Relaxed structures from a DFT study of a free-standing (111) film of 5 cation layers cut from polar orthorhombic (Pca21) ZrO2; polar axis c, with 1 × (NH2⁻ added on the positive face and H⁺ added on the negative face) per 46 Å² cell

They can include metastable forms, forms that only their symmetry keeps from distorting, and reference structures, such as a clean host or a free molecule. Many lattices were held, and may come from another functional. Learned potentials proposed many of the starting structures, and made any amorphous part.

A film (3 H, 1 N, 40 O and 20 Zr atoms), relaxed in r2SCAN+rVV10:
64
Lattice="7.1749 0 0 3.5716 6.3778 0 0 0 30.1" pbc="T T F"
H 5.642 5.382 6.992
H 5.7 3.753 7.112
N 5.614 4.61 7.652
O 0.725 0.37 8.311
O 8.757 5.746 8.274
O 3.667 2.534 8.434
Zr 3.632 4.9 8.915
O 6.888 2.634 9.147
Zr 5.272 1.285 9.204
Zr 1.845 1.745 9.212
Zr 7.213 4.68 9.306
O 3.361 0.315 9.847
O 9.116 3.763 9.966
O 5.044 4.707 10.294
O 6.34 0.043 10.49
O 4.637 2.084 11.135
O 1.58 1.453 11.229
O 7.255 4.647 11.51
Zr 3.485 0.469 11.999
Zr 5.362 3.726 12.105
Zr 8.851 3.403 12.17
Zr 7.182 0.247 12.29
O 3.346 4.513 12.424
O 6.974 2.315 12.812
O 5.48 5.808 12.974
O 5.152 0.199 13.111
O 2.857 2.025 13.348
O 8.21 4.091 14.131
O 5.169 3.467 14.21
O 7.246 0.292 14.544
Zr 7.041 2.479 14.953
Zr 5.245 5.4 15.135
Zr 8.947 5.748 15.067
Zr 3.577 2.276 15.241
O 3.366 0.147 15.291
O 3.36 4.331 15.785
O 5.441 1.46 15.921
O 1.565 2.182 16.043
O 6.452 4.06 16.315
O 4.646 6.07 17.111
O 8.763 5.517 17.19
O 3.633 2.313 17.5
Zr 3.434 4.505 17.905
Zr 1.774 1.369 18.026
Zr 5.224 1.072 18.151
O 6.943 2.16 18.231
Zr 7.158 4.324 18.187
O 6.922 6.341 18.76
O 9.005 3.485 18.866
O 5.152 4.132 18.98
O 10.067 6.076 19.307
O 1.586 1.195 20.128
O 4.598 1.725 20.092
O 7.223 4.374 20.461
Zr 5.314 3.488 20.924
Zr 3.428 0.106 20.968
Zr 8.735 3.024 20.982
Zr 6.999 0.006 21.211
O 3.286 4.069 21.268
O 6.861 2.151 21.702
O 5.263 5.5 21.719
O 8.71 6.151 21.955
O 2.675 1.656 22.341
H 3.174 1.947 23.108

A film (3 H, 1 N, 40 O and 20 Zr atoms), relaxed in r2SCAN+rVV10:
64
Lattice="7.1749 0 0 3.5716 6.3778 0 0 0 30.3" pbc="T T F"
H 5.642 5.377 7.011
H 5.699 3.748 7.132
N 5.612 4.605 7.672
O 0.724 0.366 8.331
O 8.754 5.743 8.296
O 3.663 2.53 8.456
Zr 3.63 4.896 8.933
Zr 5.269 1.282 9.228
Zr 1.842 1.741 9.235
O 6.885 2.63 9.169
Zr 7.21 4.676 9.328
O 3.359 0.311 9.87
O 9.113 3.76 9.987
O 5.042 4.702 10.312
O 6.339 0.04 10.511
O 4.634 2.08 11.157
O 1.577 1.45 11.252
O 7.251 4.644 11.533
Zr 3.481 0.465 12.023
Zr 5.358 3.723 12.125
Zr 8.848 3.4 12.191
Zr 7.178 0.243 12.314
O 3.344 4.509 12.443
O 6.971 2.312 12.833
O 5.476 5.806 12.995
O 5.149 0.195 13.134
O 2.855 2.023 13.371
O 5.165 3.465 14.231
O 8.21 4.088 14.153
O 7.242 0.287 14.569
Zr 7.038 2.476 14.973
Zr 8.943 5.743 15.093
Zr 5.242 5.396 15.158
O 3.364 0.145 15.314
Zr 3.572 2.274 15.265
O 3.358 4.327 15.815
O 5.436 1.46 15.944
O 1.562 2.177 16.063
O 6.452 4.056 16.336
O 4.655 6.061 17.138
O 8.759 5.517 17.212
O 3.627 2.31 17.531
Zr 3.432 4.503 17.937
Zr 1.769 1.367 18.047
Zr 5.223 1.069 18.169
O 6.941 2.158 18.247
Zr 7.146 4.322 18.213
O 6.927 6.338 18.795
O 8.992 3.49 18.887
O 5.15 4.127 19.017
O 10.074 6.085 19.316
O 1.593 1.202 20.143
O 4.615 1.718 20.128
O 7.21 4.362 20.497
Zr 3.435 0.104 20.993
Zr 8.733 3.029 21.004
Zr 5.304 3.478 20.97
O 3.292 4.088 21.23
Zr 10.573 6.377 21.225
O 6.885 2.14 21.748
O 5.269 5.517 21.777
O 8.721 6.114 21.968
O 2.778 1.708 22.354
H 2.678 1.522 23.289

A film (3 H, 1 N, 40 O and 20 Zr atoms), relaxed in r2SCAN+rVV10:
64
Lattice="7.1749 0 0 3.5716 6.3778 0 0 0 30.3" pbc="T T F"
H 8.674 3.8 7.012
H 7.391 2.812 7.201
N 8.09 3.347 7.71
O 0.969 0.12 8.415
O 8.817 5.867 8.486
O 3.659 2.623 8.658
Zr 1.761 1.769 9.248
Zr 3.48 4.989 9.262
Zr 5.131 1.372 9.448
Zr 7.324 4.593 9.496
O 6.818 2.507 9.596
O 3.366 0.264 10.023
O 9.098 3.79 10.241
O 5.184 4.543 10.263
O 6.408 0.005 10.664
O 1.58 1.446 11.374
O 4.579 2.057 11.379
O 7.268 4.646 11.724
Zr 3.448 0.439 12.162
Zr 5.388 3.725 12.239
Zr 8.865 3.362 12.365
Zr 7.185 0.266 12.491
O 3.384 4.49 12.516
O 6.962 2.312 12.992
O 5.453 5.786 13.129
O 5.151 0.173 13.279
O 2.813 1.995 13.551
O 8.22 4.07 14.323
O 5.161 3.452 14.368
O 7.244 0.278 14.724
Zr 7.032 2.47 15.135
Zr 8.935 5.739 15.239
Zr 5.235 5.374 15.31
Zr 3.567 2.261 15.42
O 3.355 0.125 15.461
O 3.355 4.314 15.96
O 5.431 1.446 16.097
O 1.553 2.168 16.231
O 6.436 4.04 16.493
O 4.64 6.05 17.287
O 8.753 5.498 17.366
O 3.624 2.294 17.678
Zr 3.425 4.487 18.081
Zr 1.764 1.349 18.204
Zr 5.215 1.053 18.328
O 6.934 2.142 18.411
Zr 7.15 4.306 18.367
O 6.913 6.322 18.938
O 8.997 3.468 19.045
O 5.143 4.113 19.157
O 10.061 6.058 19.483
O 1.577 1.176 20.308
O 4.589 1.706 20.269
O 7.214 4.356 20.638
Zr 3.419 0.089 21.146
Zr 5.305 3.468 21.102
Zr 8.726 3.007 21.16
O 3.277 4.051 21.445
Zr 10.563 6.365 21.388
O 6.852 2.134 21.88
O 5.255 5.481 21.897
O 8.702 6.132 22.13
O 2.667 1.639 22.519
H 3.163 1.928 23.288
